Relaxed structures from a DFT study of interstitial H near the interface of Si4O5N2 on Si(001)

They can include metastable forms and reference structures, such as a clean host or a free molecule. Learned potentials proposed many of the starting structures, and made any amorphous part.

A periodic cell (H7N22O54Si154, net moment 1 μB), relaxed in r2SCAN:
237
Lattice="11.5491 0 0 0 11.5491 0 -0.5436 -0.5228 28.8671" pbc="T T T"
O 0.645 11.343 -0.001
O 10.87 7.356 0.158
O 3.421 11.287 0.348
Si 2.184 3.553 0.622
Si 9.29 3.841 0.591
O 5.136 6.012 0.587
Si 4.556 7.523 0.652
Si 5.055 11.234 0.658
Si 5.202 3.273 0.82
Si 9.424 7.384 1.016
Si 2.251 7.565 1.002
Si 1.936 11.333 1.051
H 9.404 10.491 1.19
Si 9.576 1.765 1.758
O 5.529 8.039 1.854
Si 5.452 5.225 2.037
Si 1.768 5.505 2.014
Si 5.509 1.458 2.148
Si 1.829 1.802 2.19
Si 9.387 9.383 2.191
Si 9.347 5.477 2.259
Si 1.765 9.418 2.33
Si 5.522 9.62 2.33
Si 7.589 1.692 3.286
Si 11.343 1.829 3.375
Si 11.384 5.538 3.432
Si 7.357 5.573 3.445
Si 3.623 5.537 3.502
Si 11.317 9.438 3.531
Si 3.683 1.703 3.608
Si 7.504 9.554 3.568
Si 3.628 9.546 3.722
Si 7.472 3.614 4.758
Si 11.361 3.668 4.845
Si 7.434 7.526 4.809
Si 11.337 7.475 4.825
Si 11.332 11.438 4.783
Si 7.544 -0.077 4.865
Si 3.677 3.66 4.909
Si 3.658 7.493 4.872
Si 3.611 11.429 5.039
Si 5.612 3.649 6.229
Si 1.724 3.658 6.233
Si 9.401 3.675 6.167
Si 1.709 7.509 6.202
Si 5.57 7.513 6.238
Si 9.391 7.501 6.166
Si 5.613 11.411 6.244
Si 9.455 11.424 6.21
Si 1.641 11.421 6.252
Si 1.686 9.461 7.539
Si 9.425 9.459 7.525
Si 1.703 1.763 7.619
Si 5.592 1.75 7.613
Si 9.438 1.776 7.584
Si 1.722 5.6 7.587
Si 5.601 5.588 7.588
Si 9.409 5.597 7.559
Si 5.583 9.463 7.572
Si 3.651 1.74 8.94
Si 3.661 5.604 8.945
Si 11.339 5.609 8.944
Si 3.619 9.482 8.888
Si 7.515 9.474 8.919
Si 11.34 9.47 8.915
Si 7.514 1.745 8.951
Si 11.348 1.765 8.971
Si 7.511 5.61 8.956
Si -0.189 -0.175 10.323
Si 3.638 -0.18 10.299
Si 7.507 -0.173 10.329
Si -0.188 3.678 10.313
Si 3.658 3.657 10.288
Si 7.505 3.666 10.288
Si -0.186 7.571 10.282
Si 3.638 7.58 10.266
Si 7.515 7.566 10.287
Si 9.421 3.633 11.63
Si 5.582 3.675 11.642
Si 5.566 7.649 11.616
Si 9.448 7.594 11.636
Si 1.747 -0.18 11.703
Si 5.549 -0.169 11.672
Si 9.441 -0.165 11.691
Si 1.752 3.644 11.662
Si 1.732 7.549 11.669
Si 9.47 5.605 12.854
Si 5.525 5.688 12.858
Si 5.552 1.75 13.03
Si 1.743 5.579 12.979
Si 1.733 1.744 13.081
Si 9.433 1.75 13.069
Si 1.795 9.453 13.09
Si 5.604 9.514 13.117
Si 9.438 9.484 13.081
Si 7.505 5.772 14.052
Si -0.224 5.433 14.264
Si 3.685 5.67 14.322
Si 7.471 1.722 14.393
Si -0.16 9.411 14.403
Si -0.194 1.702 14.459
Si 3.666 1.806 14.453
Si 3.706 9.455 14.539
Si 7.546 9.621 14.52
Si 7.325 3.858 15.298
Si -0.13 7.361 15.538
Si 7.521 7.548 15.599
Si -0.181 -0.251 15.816
Si 3.736 -0.106 15.832
Si 3.608 3.805 15.759
Si -0.267 3.61 15.852
Si 3.727 7.472 15.886
Si 7.619 -0.018 16.063
Si 9.067 3.865 16.758
Si 5.62 4.445 16.812
Si 9.482 7.093 16.783
Si 1.678 6.886 16.945
Si 1.748 0.165 17.039
H 1.724 1.664 17.047
Si 5.774 6.799 16.96
Si 1.703 4.375 17.078
Si 5.584 -0.044 17.326
N 9.284 5.437 17.42
Si 9.685 -0.044 17.471
O 8.307 2.762 17.788
O 1.368 7.86 18.243
O 5.367 10.109 18.227
N 5.66 1.342 18.444
O 6.042 3.954 18.359
N 9.776 7.645 18.422
O 10.266 1.123 18.505
O 6.28 6.98 18.517
O 9.466 10.246 18.474
Si 6.907 2.602 18.616
O 1.998 3.713 18.561
Si 9.706 6.015 18.951
Si 1.855 -0.051 19.377
Si 9.386 8.946 19.433
O 11.141 5.449 19.456
N 3.571 -0.1 19.636
O 3.414 8.672 19.581
Si 4.433 9.94 19.571
Si 1.804 8.382 19.705
Si 4.556 1.321 19.812
Si 7.137 7.066 19.893
Si 10.881 1.34 20.009
N 1.06 1.493 19.954
Si 1.94 3.041 20.04
N 7.799 8.668 20.024
O 7.415 2.327 20.119
N 8.489 5.934 20.126
N 1.188 10 20.081
N 3.501 2.529 20.588
O 1.358 7.104 20.69
O 7.57 -0.299 20.815
O 10.155 2.543 20.828
Si 0.451 5.7 20.818
O 10.367 9.05 20.778
O 5.417 9.708 20.833
O 10.601 0.024 20.899
H 6.146 6.833 20.945
O 1.336 4.298 20.978
Si 7.022 9.75 21.082
Si 7.076 1.192 21.248
Si -0.11 10.224 21.195
N 5.393 1.167 21.365
Si 9.017 5.659 21.731
N 10.754 5.859 22.027
H 2.924 0.531 22.108
Si 3.904 1.621 22.093
Si 9.293 2.705 22.216
O 8.619 4.168 22.213
O 8.064 1.657 22.444
O 8.107 6.708 22.564
O 7.331 9.285 22.618
O 0.515 10.433 22.69
Si 7.24 7.83 23.329
O 5.65 7.448 23.375
O 10.297 2.528 23.468
O 3.979 2.058 23.663
H 1.286 4.722 23.747
Si 10.975 6.149 23.714
O 10.851 7.741 24.034
Si 1.01 10.936 24.181
H 7.073 4.39 24.326
N 0.87 5.447 24.316
O 3.237 8.119 24.347
O 2.531 -0.05 24.377
O 9.655 5.548 24.462
O 0.093 0.626 24.674
Si 4.714 7.53 24.695
Si 3.599 1.053 24.929
Si 10.483 1.734 24.859
N 7.848 7.756 24.93
N 0.883 9.518 25.13
N 7.107 4.961 25.159
O 9.787 9.933 25.244
O 9.124 0.951 25.27
Si 8.386 6.09 25.319
Si 10.909 8.771 25.289
O 4.925 0.278 25.45
O 4.597 6.037 25.363
Si 2.203 8.537 25.55
N 5.393 8.624 25.838
Si 8.921 -0.472 26.012
O 10.848 2.804 26.009
Si 1.348 5.574 25.972
N 7.302 10.558 26.016
O 3.026 1.974 26.129
Si 7.078 8.834 26.052
Si 5.728 5.15 26.155
O 1.794 7.111 26.21
O 2.482 4.504 26.417
Si 5.965 -0.075 26.665
O 10.826 7.955 26.68
O 2.977 9.405 26.664
N 5.099 3.678 26.789
N 8.856 6.151 26.948
Si 3.403 3.303 27.016
N -0.013 5.296 27
Si 4.469 9.112 27.187
O 6.521 1.31 27.298
Si -0.429 3.661 27.352
O 6.275 6.044 27.408
Si 10.436 6.556 27.421
O 9.466 -0.309 27.538
O 7.465 8.382 27.569
Si 6.092 2.763 27.922
Si 7.61 6.788 27.949
N 5.162 10.53 27.895
O 0.743 2.87 28.131
O 4.369 7.902 28.24
O 9.926 3.687 28.412
O 7.455 3.457 28.451
H 1.194 7.271 28.509
N 3.194 2.978 28.727
Si 10.313 0.218 28.804

A periodic cell (H7N22O54Si154, charge -1), relaxed in r2SCAN:
237
Lattice="11.5491 0 0 0 11.5491 0 -0.5436 -0.5228 28.8671" pbc="T T T"
O 10.91 7.329 0.154
H 8.471 11.307 0.204
O 3.233 11.301 0.333
O 0.239 11.291 0.404
Si 10.007 11.433 0.367
Si 2.174 3.543 0.642
Si 9.292 3.828 0.61
O 5.138 6.025 0.598
Si 4.878 11.252 0.626
Si 4.56 7.538 0.655
Si 5.184 3.281 0.838
Si 9.48 7.485 1.032
Si 2.261 7.586 1.025
Si 1.718 11.323 1.089
Si 9.551 1.757 1.814
O 5.547 8.077 1.835
Si 5.465 5.238 2.043
Si 1.779 5.516 2.017
Si 9.586 9.617 1.992
Si 5.46 1.447 2.137
Si 1.796 1.804 2.208
Si 9.379 5.532 2.228
Si 5.531 9.67 2.284
Si 1.798 9.418 2.388
Si 7.575 1.714 3.252
Si 11.328 1.862 3.409
Si 7.389 5.606 3.42
Si 11.396 5.553 3.439
Si 7.627 9.64 3.381
Si 3.635 5.555 3.504
Si 11.335 9.419 3.546
Si 3.66 1.718 3.611
Si 3.68 9.562 3.732
Si 7.485 3.64 4.727
Si 7.486 7.612 4.708
Si 7.57 -0.075 4.809
Si 11.362 7.48 4.84
Si 11.358 11.44 4.777
Si 3.683 3.675 4.908
Si 11.376 3.692 4.864
Si 3.689 7.51 4.874
Si 3.627 11.445 5.044
Si 9.398 7.523 6.141
Si 9.468 -0.111 6.184
Si 1.739 3.681 6.243
Si 5.633 3.667 6.208
Si 9.405 3.696 6.159
Si 1.737 7.52 6.205
Si 5.631 7.548 6.186
Si 5.647 11.424 6.213
Si 1.656 11.432 6.253
Si 9.409 5.621 7.543
Si 1.704 9.473 7.538
Si 5.607 9.48 7.548
Si 9.437 9.476 7.507
Si 1.72 1.776 7.615
Si 5.618 1.763 7.59
Si 9.447 1.787 7.567
Si 1.748 5.619 7.593
Si 5.638 5.618 7.553
Si 3.676 1.752 8.923
Si 7.53 1.757 8.941
Si 3.698 5.626 8.927
Si 11.348 5.627 8.928
Si 3.643 9.494 8.874
Si 7.53 9.487 8.907
Si 11.35 9.483 8.903
Si 11.358 1.777 8.957
Si 7.525 5.624 8.951
Si -0.178 -0.163 10.312
Si 3.657 -0.169 10.286
Si 7.519 -0.162 10.319
Si -0.179 3.692 10.297
Si 3.684 3.672 10.269
Si 7.517 3.677 10.28
Si -0.178 7.585 10.272
Si 3.658 7.595 10.257
Si 7.526 7.58 10.278
Si 9.434 3.643 11.621
Si 1.768 3.657 11.64
Si 5.596 3.683 11.637
Si 9.458 7.605 11.629
Si 5.581 7.66 11.612
Si 1.76 -0.17 11.688
Si 5.563 -0.16 11.665
Si 9.452 -0.155 11.683
Si 1.745 7.559 11.655
Si 9.479 5.614 12.846
Si 5.537 5.697 12.852
Si 5.562 1.757 13.023
Si 1.754 5.588 12.966
Si 1.744 1.755 13.064
Si 9.442 1.759 13.06
Si 1.804 9.462 13.079
Si 5.614 9.524 13.114
Si 9.447 9.493 13.075
Si 7.515 5.777 14.047
Si -0.214 5.439 14.255
Si 3.693 5.676 14.313
Si -0.185 1.709 14.447
Si 7.48 1.727 14.388
Si 3.673 1.813 14.443
Si -0.152 9.418 14.397
Si 3.712 9.461 14.531
Si 7.555 9.626 14.518
Si 7.331 3.862 15.293
Si -0.125 7.365 15.533
Si 7.529 7.552 15.596
Si -0.18 -0.243 15.81
Si 3.737 -0.1 15.824
Si -0.262 3.614 15.844
Si 3.613 3.81 15.752
Si 3.733 7.476 15.879
Si 7.621 -0.014 16.062
Si 9.069 3.865 16.755
Si 5.624 4.447 16.806
Si 9.488 7.092 16.782
Si 1.684 6.885 16.938
Si 1.749 0.17 17.034
H 1.728 1.668 17.047
Si 5.78 6.801 16.954
Si 1.707 4.374 17.074
Si 5.582 -0.042 17.321
N 9.287 5.436 17.418
Si 9.684 -0.043 17.472
O 8.306 2.764 17.787
O 1.369 7.853 18.238
O 5.363 10.109 18.22
N 5.654 1.343 18.441
O 6.042 3.954 18.355
N 9.775 7.642 18.423
O 10.258 1.12 18.513
O 6.282 6.98 18.512
O 9.468 10.241 18.469
Si 6.904 2.6 18.614
O 1.998 3.709 18.557
Si 9.703 6.012 18.953
Si 1.85 -0.054 19.371
Si 9.385 8.943 19.432
O 11.137 5.446 19.457
N 3.566 -0.103 19.629
O 3.412 8.668 19.576
Si 4.429 9.938 19.565
Si 1.802 8.377 19.7
Si 4.549 1.319 19.811
Si 7.135 7.064 19.893
Si 10.874 1.334 20.019
N 1.054 1.489 19.951
Si 1.934 3.038 20.038
N 7.798 8.666 20.023
O 7.409 2.318 20.115
N 8.483 5.928 20.125
N 1.184 9.994 20.067
N 3.493 2.524 20.587
O 1.351 7.101 20.686
O 7.563 -0.305 20.815
O 10.148 2.529 20.846
Si 0.442 5.696 20.824
O 10.368 9.043 20.774
O 5.413 9.704 20.825
O 10.6 0.012 20.899
H 6.138 6.833 20.938
O 1.328 4.293 20.974
Si 7.018 9.743 21.086
Si 7.067 1.185 21.248
Si -0.106 10.214 21.194
N 5.384 1.161 21.36
Si 9.006 5.653 21.736
N 10.742 5.852 22.027
H 2.916 0.521 22.101
Si 3.895 1.611 22.095
Si 9.281 2.694 22.235
O 8.609 4.16 22.211
O 8.044 1.652 22.448
O 8.092 6.707 22.555
O 7.319 9.275 22.618
O 0.537 10.416 22.676
Si 7.23 7.822 23.34
O 5.641 7.437 23.38
O 10.266 2.506 23.492
O 3.968 2.046 23.662
Si 10.959 6.144 23.72
H 1.16 4.612 23.789
O 10.84 7.734 24.029
Si 1.012 10.919 24.18
N 0.851 5.425 24.306
O 3.229 8.098 24.34
O 2.533 -0.065 24.38
H 7.062 4.377 24.355
O 9.63 5.546 24.456
O 0.088 0.609 24.639
Si 4.71 7.526 24.706
Si 3.604 1.036 24.938
Si 10.476 1.703 24.885
N 7.834 7.751 24.938
N 0.869 9.499 25.116
N 7.097 4.958 25.18
O 9.76 9.915 25.249
O 9.134 0.928 25.334
Si 8.375 6.086 25.338
Si 10.888 8.767 25.291
O 4.939 0.272 25.435
O 4.598 6.042 25.39
Si 2.182 8.508 25.536
N 5.383 8.637 25.833
O 10.898 2.796 25.987
Si 1.331 5.541 25.967
O 3.038 1.956 26.14
Si 7.069 8.842 26.064
N 7.301 10.559 26.067
Si 8.947 11.057 26.114
Si 5.725 5.153 26.188
O 1.772 7.08 26.186
O 2.471 4.475 26.398
Si 5.95 -0.079 26.689
O 10.827 7.928 26.67
O 2.945 9.373 26.652
N 5.091 3.682 26.811
Si 3.397 3.293 27.028
N -0.017 5.262 27.006
N 8.858 6.143 26.961
Si 4.44 9.111 27.179
O 6.487 1.317 27.309
Si -0.429 3.621 27.357
O 6.288 6.037 27.436
Si 10.445 6.532 27.422
O 9.599 -0.366 27.568
O 7.455 8.371 27.57
Si 6.079 2.763 27.95
N 5.06 10.554 27.887
Si 7.624 6.79 27.98
O 0.732 2.842 28.156
O 4.358 7.886 28.216
O 9.9 3.607 28.381
O 7.434 3.454 28.495
H 1.208 7.302 28.53
N 3.181 2.986 28.738

A periodic cell (H7N22O54Si154, charge -1), relaxed in r2SCAN:
237
Lattice="11.5491 0 0 0 11.5491 0 -0.5436 -0.5228 28.8671" pbc="T T T"
O 3.153 11.484 0.148
O 10.911 7.307 0.17
O 0.317 11.366 0.312
Si 4.778 11.261 0.532
Si 10.225 11.407 0.537
Si 9.28 3.838 0.581
O 5.162 6.068 0.635
Si 4.663 7.613 0.62
Si 2.195 3.588 0.676
Si 5.194 3.289 0.847
Si 9.464 7.472 1.014
Si 2.356 7.641 1.051
Si 1.787 11.406 1.075
H 6.864 10.678 1.263
O 5.828 8.231 1.571
Si 9.511 1.784 1.828
Si 1.824 5.567 2.033
Si 9.537 9.578 2.021
Si 5.449 1.416 2.099
Si 5.477 5.25 2.056
Si 5.785 9.81 2.074
Si 1.808 1.849 2.245
Si 9.377 5.527 2.228
Si 1.89 9.488 2.378
Si 7.535 1.689 3.257
Si 11.324 1.862 3.418
Si 7.402 5.591 3.446
Si 11.415 5.572 3.422
Si 3.664 5.57 3.53
Si 11.388 9.462 3.496
Si 7.645 9.553 3.516
Si 3.689 1.717 3.622
Si 3.85 9.563 3.632
Si 7.492 3.618 4.74
Si 11.381 7.509 4.813
Si 7.531 7.552 4.801
Si 11.372 11.443 4.785
Si 7.597 11.454 4.836
Si 3.703 3.676 4.914
Si 11.375 3.711 4.857
Si 3.728 7.55 4.858
Si 3.671 11.403 5.008
Si 9.49 -0.106 6.202
Si 1.749 3.677 6.233
Si 5.643 3.661 6.224
Si 9.417 3.694 6.17
Si 1.765 7.53 6.177
Si 5.641 7.534 6.214
Si 9.451 7.504 6.177
Si 1.7 11.421 6.228
Si 5.664 11.416 6.221
Si 1.718 9.47 7.528
Si 9.456 9.473 7.517
Si 1.739 1.765 7.599
Si 5.633 1.753 7.597
Si 9.474 1.787 7.581
Si 1.755 5.623 7.576
Si 5.644 5.608 7.571
Si 9.449 5.607 7.568
Si 5.622 9.475 7.557
Si 3.686 1.745 8.923
Si 7.547 1.753 8.945
Si 3.697 5.617 8.93
Si 11.378 5.611 8.946
Si 3.652 9.487 8.873
Si 7.545 9.483 8.913
Si 11.37 9.478 8.905
Si -0.162 1.77 8.962
Si 7.543 5.621 8.953
Si -0.164 -0.17 10.315
Si 3.663 -0.177 10.286
Si 7.531 -0.166 10.322
Si -0.153 3.679 10.31
Si 3.687 3.663 10.271
Si 7.53 3.673 10.281
Si -0.166 7.579 10.276
Si 3.661 7.588 10.258
Si 7.536 7.575 10.283
Si 9.447 3.634 11.62
Si 5.604 3.677 11.634
Si 9.468 7.6 11.63
Si 5.586 7.653 11.612
Si 1.77 -0.179 11.694
Si 5.569 -0.167 11.664
Si 9.463 -0.162 11.684
Si 1.782 3.643 11.655
Si 1.752 7.552 11.662
Si 9.485 5.606 12.843
Si 5.54 5.689 12.852
Si 5.565 1.75 13.022
Si 1.759 5.579 12.97
Si 1.751 1.742 13.073
Si 9.446 1.752 13.06
Si 1.806 9.455 13.086
Si 5.617 9.517 13.113
Si 9.452 9.488 13.078
Si 7.519 5.766 14.044
Si -0.213 5.432 14.253
Si 3.697 5.666 14.316
Si -0.184 1.7 14.448
Si 7.482 1.718 14.387
Si 3.678 1.803 14.447
Si -0.151 9.414 14.405
Si 3.715 9.453 14.533
Si 7.557 9.618 14.518
Si 7.326 3.852 15.291
Si -0.128 7.357 15.532
Si 7.527 7.542 15.592
Si -0.19 -0.245 15.819
Si 3.734 -0.109 15.826
Si -0.268 3.606 15.84
Si 3.61 3.8 15.755
Si 3.732 7.468 15.88
Si 7.617 -0.021 16.064
Si 9.063 3.852 16.754
Si 5.62 4.438 16.806
Si 9.483 7.078 16.779
Si 5.777 6.791 16.949
Si 1.68 6.872 16.933
Si 1.743 0.168 17.032
H 1.729 1.667 17.048
Si 1.696 4.365 17.068
Si 5.576 -0.051 17.321
N 9.283 5.423 17.416
Si 9.673 -0.045 17.483
O 8.298 2.757 17.791
O 1.36 7.832 18.237
O 5.356 10.102 18.223
N 5.644 1.336 18.441
O 6.035 3.947 18.357
N 9.763 7.628 18.421
O 10.23 1.118 18.537
O 6.278 6.968 18.508
O 9.462 10.23 18.472
Si 6.895 2.592 18.617
O 1.967 3.704 18.557
Si 9.691 6 18.952
Si 1.833 -0.062 19.366
Si 9.373 8.928 19.429
O 11.122 5.435 19.466
N 3.549 -0.112 19.623
O 3.4 8.659 19.571
Si 4.415 9.93 19.562
Si 1.791 8.365 19.695
Si 4.529 1.313 19.802
Si 7.126 7.05 19.89
Si 10.852 1.318 20.043
N 1.03 1.479 19.96
Si 1.908 3.031 20.035
N 7.785 8.655 20.02
O 7.398 2.307 20.12
N 8.473 5.91 20.124
N 1.169 9.982 20.055
N 3.47 2.519 20.571
O 1.34 7.094 20.689
O 7.54 -0.312 20.814
Si 0.429 5.692 20.829
O 10.358 9.016 20.77
O 5.396 9.693 20.823
O 10.577 -0.017 20.901
O 10.138 2.493 20.913
H 6.128 6.819 20.933
O 1.31 4.285 20.98
Si 7.001 9.732 21.079
Si 7.035 1.175 21.247
Si -0.12 10.191 21.181
N 5.354 1.159 21.357
Si 8.997 5.635 21.734
N 10.729 5.858 22.035
H 2.896 0.513 22.088
Si 3.861 1.615 22.079
O 8.602 4.145 22.224
Si 9.238 2.665 22.279
O 7.987 1.638 22.468
O 8.083 6.691 22.549
O 7.3 9.261 22.61
O 0.528 10.396 22.66
O 5.624 7.4 23.342
Si 7.209 7.802 23.32
O 3.897 2.082 23.639
O 10.149 2.454 23.586
Si 10.932 6.153 23.729
H 1.172 4.663 23.764
O 10.766 7.737 24.077
Si 0.983 10.903 24.162
N 0.832 5.446 24.309
O 3.197 8.058 24.291
O 2.484 -0.041 24.365
H 7.061 4.373 24.358
O 9.614 5.525 24.459
O 0.021 0.557 24.631
Si 4.684 7.5 24.661
Si 3.556 1.064 24.913
N 7.812 7.745 24.919
Si 10.462 1.675 24.969
N 0.844 9.48 25.089
N 7.094 4.951 25.186
Si 8.364 6.087 25.334
Si 10.874 8.76 25.345
O 4.912 0.309 25.361
O 4.59 6.025 25.367
O 9.761 9.923 25.445
Si 2.164 8.492 25.492
O 9.189 0.929 25.634
N 5.349 8.637 25.761
O 10.995 2.79 25.995
Si 1.325 5.545 25.966
Si 7.023 8.84 26.02
N 7.239 10.562 26.006
O 3.017 1.963 26.144
Si 5.716 5.151 26.182
O 1.772 7.08 26.182
Si 8.862 11.017 26.266
O 2.459 4.475 26.396
Si 5.888 -0.072 26.626
O 2.919 9.401 26.571
O 10.869 7.926 26.723
N 5.079 3.681 26.804
Si 3.388 3.298 27.032
N -0.016 5.264 27.013
N 8.857 6.176 26.953
Si 4.404 9.107 27.108
O 6.449 1.301 27.287
Si -0.406 3.625 27.369
O 6.285 6.038 27.427
Si 10.447 6.526 27.438
O 7.408 8.392 27.537
N 5.003 10.558 27.802
Si 6.062 2.752 27.937
O 9.159 10.993 27.859
Si 7.61 6.817 27.962
O 4.28 7.82 28.061
O 0.728 2.86 28.213
O 9.88 3.59 28.339
O 7.427 3.439 28.466
H 1.293 7.291 28.546
N 3.188 3.011 28.747

A periodic cell (H7N22O54Si154, net moment 1 μB), relaxed in r2SCAN:
237
Lattice="11.5491 0 0 0 11.5491 0 -0.5436 -0.5228 28.8671" pbc="T T T"
O 10.907 7.298 0.164
O 3.204 11.449 0.215
O 0.336 11.369 0.303
Si 4.833 11.315 0.545
Si 10.243 11.417 0.517
Si 9.282 3.841 0.569
O 5.173 6.045 0.616
Si 2.188 3.573 0.662
Si 4.614 7.567 0.657
Si 5.19 3.274 0.824
Si 9.461 7.457 1.005
Si 2.308 7.598 1.017
H 6.689 10.374 1.133
Si 1.794 11.395 1.089
Si 9.532 1.79 1.819
O 5.646 8.137 1.783
Si 5.48 5.23 2.045
Si 1.805 5.541 2.027
Si 9.553 9.571 1.998
Si 5.463 1.432 2.134
Si 1.809 1.845 2.242
Si 9.38 5.519 2.223
Si 5.718 9.734 2.188
Si 1.853 9.455 2.345
Si 7.568 1.693 3.267
Si 11.33 1.863 3.419
Si 7.401 5.587 3.429
Si 11.408 5.563 3.424
Si 3.66 5.564 3.509
Si 11.377 9.457 3.505
Si 7.68 9.594 3.51
Si 3.681 1.729 3.627
Si 3.754 9.586 3.664
Si 7.496 3.628 4.74
Si 3.735 7.538 4.843
Si 11.38 7.501 4.809
Si 7.527 7.561 4.767
Si 11.374 11.445 4.783
Si 7.605 -0.073 4.851
Si 3.704 3.688 4.915
Si 11.377 3.708 4.86
Si 3.669 11.434 5.027
Si 9.501 -0.106 6.212
Si 1.75 3.681 6.233
Si 5.646 3.665 6.221
Si 9.419 3.694 6.17
Si 1.767 7.54 6.169
Si 5.647 7.546 6.201
Si 9.446 7.515 6.163
Si 1.69 11.425 6.237
Si 5.668 11.421 6.229
Si 1.722 9.472 7.53
Si 9.458 9.473 7.52
Si 1.741 1.772 7.603
Si 5.633 1.761 7.6
Si 9.473 1.792 7.584
Si 1.763 5.631 7.569
Si 5.649 5.617 7.562
Si 9.44 5.615 7.558
Si 5.625 9.477 7.559
Si 3.687 1.749 8.925
Si 7.547 1.756 8.947
Si 3.703 5.626 8.924
Si 11.377 5.624 8.931
Si 3.655 9.492 8.874
Si 7.547 9.486 8.915
Si 11.372 9.481 8.906
Si -0.162 1.774 8.962
Si 7.542 5.627 8.952
Si -0.163 -0.166 10.315
Si 3.665 -0.172 10.287
Si 7.532 -0.163 10.324
Si -0.154 3.69 10.299
Si 3.69 3.671 10.268
Si 7.529 3.679 10.279
Si -0.163 7.582 10.275
Si 3.665 7.593 10.258
Si 7.537 7.579 10.284
Si 9.449 3.641 11.615
Si 1.782 3.653 11.648
Si 5.605 3.682 11.633
Si 9.47 7.604 11.63
Si 5.588 7.658 11.613
Si 1.771 -0.174 11.693
Si 5.571 -0.163 11.665
Si 9.464 -0.158 11.684
Si 1.754 7.556 11.66
Si 9.486 5.611 12.842
Si 5.54 5.693 12.851
Si 5.567 1.755 13.02
Si 1.76 5.585 12.969
Si 1.751 1.75 13.068
Si 9.449 1.759 13.056
Si 1.807 9.459 13.085
Si 5.618 9.521 13.114
Si 9.453 9.492 13.077
Si 7.521 5.771 14.043
Si -0.212 5.436 14.252
Si 3.697 5.671 14.315
Si -0.182 1.706 14.445
Si 7.484 1.722 14.384
Si 3.678 1.809 14.443
Si -0.15 9.418 14.403
Si 3.716 9.457 14.532
Si 7.559 9.623 14.517
Si 7.327 3.856 15.288
Si -0.127 7.361 15.531
Si 7.528 7.546 15.591
Si -0.187 -0.24 15.815
Si 3.735 -0.104 15.823
Si -0.266 3.61 15.839
Si 3.61 3.805 15.753
Si 3.732 7.472 15.878
Si 7.62 -0.017 16.062
Si 9.063 3.855 16.753
Si 5.622 4.442 16.803
Si 9.483 7.081 16.777
Si 5.777 6.796 16.948
Si 1.681 6.875 16.932
Si 1.744 0.172 17.03
H 1.73 1.671 17.043
Si 1.698 4.37 17.068
Si 5.577 -0.046 17.319
N 9.281 5.425 17.413
Si 9.675 -0.043 17.481
O 8.299 2.757 17.786
O 1.36 7.837 18.234
O 5.356 10.105 18.218
N 5.645 1.339 18.438
O 6.038 3.951 18.352
N 9.763 7.63 18.418
O 10.233 1.116 18.536
O 6.275 6.973 18.506
O 9.464 10.231 18.466
Si 6.897 2.595 18.614
O 1.969 3.708 18.555
Si 9.69 6.002 18.95
Si 1.834 -0.059 19.365
Si 9.374 8.931 19.425
O 11.12 5.436 19.463
N 3.551 -0.109 19.62
O 3.403 8.661 19.567
Si 4.417 9.933 19.558
Si 1.794 8.368 19.692
Si 4.53 1.316 19.798
Si 7.124 7.056 19.887
Si 10.855 1.319 20.041
N 1.033 1.482 19.957
Si 1.909 3.034 20.033
N 7.786 8.659 20.017
O 7.398 2.313 20.118
N 8.47 5.916 20.123
N 1.172 9.985 20.055
N 3.471 2.521 20.57
O 1.341 7.097 20.685
O 7.544 -0.307 20.811
Si 0.429 5.695 20.823
O 10.359 9.018 20.767
O 5.398 9.698 20.82
O 10.587 -0.013 20.91
O 10.136 2.496 20.904
H 6.128 6.827 20.934
O 1.31 4.288 20.979
Si 7.003 9.738 21.074
Si 7.036 1.179 21.244
Si -0.117 10.189 21.18
N 5.355 1.159 21.354
Si 8.995 5.639 21.731
N 10.729 5.864 22.031
H 2.892 0.517 22.089
Si 3.861 1.615 22.075
O 8.605 4.15 22.225
Si 9.239 2.668 22.27
O 7.987 1.643 22.466
O 8.081 6.688 22.558
O 7.303 9.265 22.608
O 0.529 10.374 22.666
Si 7.211 7.81 23.318
O 5.623 7.42 23.359
O 3.904 2.074 23.64
O 10.157 2.453 23.574
H 1.205 4.694 23.74
Si 10.936 6.157 23.721
O 10.774 7.741 24.077
Si 0.989 10.892 24.159
H 7.058 4.377 24.346
N 0.835 5.448 24.305
O 3.203 8.083 24.318
O 2.493 -0.059 24.37
O 9.623 5.53 24.462
O 0.029 0.551 24.623
Si 4.685 7.511 24.676
Si 3.559 1.055 24.905
Si 10.47 1.67 24.949
N 7.812 7.748 24.921
N 0.853 9.483 25.113
N 7.091 4.953 25.176
Si 8.364 6.088 25.324
Si 10.881 8.757 25.345
O 4.912 0.298 25.37
O 4.582 6.032 25.374
O 9.765 9.918 25.446
Si 2.167 8.491 25.521
O 9.194 0.928 25.619
N 5.352 8.631 25.8
O 11.002 2.781 25.983
Si 1.325 5.54 25.959
Si 7.033 8.838 26.027
N 7.245 10.56 26.011
O 3.022 1.949 26.142
Si 5.714 5.153 26.171
O 1.782 7.069 26.197
Si 8.871 11.02 26.252
O 2.456 4.466 26.394
Si 5.902 -0.065 26.62
O 2.921 9.367 26.637
O 10.869 7.92 26.724
N 5.079 3.682 26.798
N 8.853 6.167 26.948
Si 3.387 3.29 27.018
N -0.016 5.256 27.008
Si 4.42 9.113 27.145
O 6.47 1.306 27.279
Si -0.409 3.616 27.353
O 6.278 6.043 27.419
Si 10.445 6.516 27.427
O 7.424 8.393 27.547
N 5.019 10.579 27.824
Si 6.066 2.755 27.92
O 9.168 11.005 27.85
Si 7.608 6.811 27.951
O 0.715 2.845 28.21
O 4.364 7.9 28.197
O 9.872 3.582 28.319
O 7.415 3.45 28.478
H 1.256 7.284 28.517
N 3.182 2.994 28.737
